Relaxed structures: Cmcm LaRh(010) on Fm-3m Li2S(111)

5 cells of LaRh(010) on 6 of Li2S(111), with [100] along [10-1]; the film is strained by +1.5% and +0.9% in the plane and −1.9% along its normal. The learned potential PET-MAD placed the film on the substrate, for up to three pairs of terminations. DFT then relaxed up to 6 Å on each side of the interface, with the rest of the substrate held and the rest of the film rigid, and the same atoms of each slab alone.

The interface (20 La, 72 Li, 20 Rh and 36 S atoms), relaxed in r2SCAN+rVV10:
148
Lattice="4.0021 0 0 0 20.7954 0 0 0 43.2" pbc="T T F"
Li 0.004 0.002 7.37
Li 2.005 3.468 7.37
Li 0.004 6.934 7.37
Li 2.005 10.399 7.37
Li 0.004 13.865 7.37
Li 2.005 17.331 7.37
S 2.005 1.157 8.031
S 0.004 4.623 8.031
S 2.005 8.089 8.031
S 0.004 11.555 8.031
S 2.005 15.021 8.031
S 0.004 18.486 8.031
Li 0.004 2.313 8.876
Li 2.005 5.779 8.876
Li 0.004 9.245 8.876
Li 2.005 12.711 8.876
Li 0.004 16.177 8.876
Li 2.005 19.643 8.876
Li 2.002 1.155 10.487
Li 0.001 4.621 10.487
Li 2.002 8.086 10.487
Li 0.001 11.553 10.487
Li 2.002 15.018 10.487
Li 0.001 18.484 10.487
S 0.001 2.311 11.315
S 2.002 5.777 11.315
S 0.001 9.242 11.315
S 2.002 12.708 11.315
S 0.001 16.174 11.315
S 2.002 19.64 11.315
Li 0 0 12.115
Li 2.001 3.466 12.115
Li 0 6.932 12.115
Li 2.001 10.398 12.115
Li 0 13.864 12.115
Li 2.001 17.329 12.115
Li 0 2.311 13.749
Li 2.001 5.777 13.749
Li 0 9.242 13.749
Li 2.001 12.708 13.749
Li 0 16.174 13.749
Li 2.001 19.64 13.749
S 0 0 14.566
S 2.001 3.466 14.566
S 0 6.932 14.566
S 2.001 10.398 14.566
S 0 13.864 14.566
S 2.001 17.329 14.566
Li 2.001 1.155 15.383
Li 0 4.621 15.383
Li 2.001 8.087 15.383
Li 0 11.553 15.383
Li 2.001 15.019 15.383
Li 0 18.485 15.383
Li 0 0 17.017
Li 2.001 3.466 17.017
Li 0 6.932 17.017
Li 2.001 10.398 17.017
Li 0 13.864 17.017
Li 2.001 17.329 17.017
S 2.001 1.155 17.834
S 0 4.621 17.834
S 2.001 8.087 17.834
S 0 11.553 17.834
S 2.001 15.019 17.834
S 0 18.485 17.834
Li 0 2.311 18.651
Li 2.001 5.777 18.651
Li 0 9.242 18.651
Li 2.001 12.708 18.651
Li 0 16.174 18.651
Li 2.001 19.64 18.651
Li 2.001 1.155 20.284
Li 0 4.621 20.284
Li 2.001 8.087 20.284
Li 0 11.553 20.284
Li 2.001 15.019 20.284
Li 0 18.485 20.284
S 1.997 5.783 21.041
S 0.002 2.294 21.067
S 0.04 9.239 21.094
S 2.006 19.652 21.109
S 2.015 12.7 21.154
S 4 16.185 21.151
Li 2.003 3.458 21.784
Li 3.992 6.968 21.83
Li 0.01 20.789 21.948
Li 2.072 10.374 21.988
Li 0.021 13.873 22.016
Li 1.993 17.298 22.01
Li 1.99 5.947 23.407
Li 3.983 2.199 23.487
Li 2.047 19.625 23.461
Li 0.134 9.139 23.564
Li 2.086 12.668 23.667
Li 3.984 16.3 23.702
Li 0.011 4.615 23.965
S 2.013 3.582 24.122
S 3.973 6.854 24.286
S 2.213 10.204 24.472
S 0.018 13.822 24.505
S 1.984 17.408 24.524
S 3.978 0.087 24.553
Li 0.309 11.403 25.187
Li 1.931 1.648 25.359
Li 1.925 7.632 25.375
Li 1.926 15.111 25.361
Li 1.838 19.538 25.736
La 3.82 4.955 27.285
La 3.835 17.38 27.281
La 3.592 9.179 27.47
La 3.662 13.372 27.547
La 3.899 0.702 27.671
Rh 1.941 7.06 28.047
Rh 1.839 2.795 28.079
Rh 1.254 11.241 28.131
Rh 1.954 15.357 28.152
Rh 1.888 19.453 28.259
Rh 1.826 4.947 29.885
Rh 1.75 9.122 29.987
Rh 1.833 17.376 30.026
Rh 1.849 0.791 30.149
Rh 1.749 13.268 30.077
La 3.84 7.012 30.542
La 3.828 2.92 30.585
La 3.701 11.19 30.628
La 3.839 15.366 30.656
La 3.842 19.443 30.674
La 1.814 0.799 33.12
La 1.814 4.958 33.12
La 1.814 9.117 33.12
La 1.814 13.276 33.12
La 1.814 17.435 33.12
Rh 3.821 2.876 33.632
Rh 3.821 7.035 33.632
Rh 3.821 11.194 33.632
Rh 3.821 15.353 33.632
Rh 3.821 19.512 33.632
Rh 3.81 0.793 35.593
Rh 3.81 4.953 35.593
Rh 3.81 9.112 35.593
Rh 3.81 13.271 35.593
Rh 3.81 17.43 35.593
La 1.815 2.879 36.165
La 1.815 7.038 36.165
La 1.815 11.197 36.165
La 1.815 15.356 36.165
La 1.815 19.515 36.165

The strained slab of Cmcm LaRh(010) alone (20 La and 20 Rh atoms), relaxed in r2SCAN+rVV10:
40
Lattice="4.0021 0 0 0 20.7954 0 0 0 21.6" pbc="T T F"
La 3.843 0.788 6.386
La 3.939 4.939 6.389
La 3.921 9.104 6.391
La 3.905 13.269 6.392
La 3.97 17.436 6.388
Rh 1.707 2.861 7.017
Rh 2.188 7.013 7.022
Rh 1.645 11.172 7.022
Rh 2.186 15.331 7.023
Rh 1.759 19.484 7.017
Rh 1.893 0.777 8.907
Rh 1.917 4.939 8.915
Rh 1.916 9.093 8.911
Rh 1.911 13.254 8.912
Rh 1.927 17.41 8.915
La 3.87 2.86 9.521
La 3.971 7.018 9.522
La 3.86 11.178 9.52
La 3.972 15.338 9.521
La 3.883 19.496 9.521
La 1.911 0.781 12.009
La 1.911 4.94 12.009
La 1.911 9.099 12.009
La 1.911 13.258 12.009
La 1.911 17.417 12.009
Rh 3.918 2.858 12.521
Rh 3.918 7.017 12.521
Rh 3.918 11.176 12.521
Rh 3.918 15.335 12.521
Rh 3.918 19.494 12.521
Rh 3.907 0.776 14.483
Rh 3.907 4.935 14.483
Rh 3.907 9.094 14.483
Rh 3.907 13.253 14.483
Rh 3.907 17.412 14.483
La 1.912 2.861 15.054
La 1.912 7.02 15.054
La 1.912 11.179 15.054
La 1.912 15.338 15.054
La 1.912 19.497 15.054
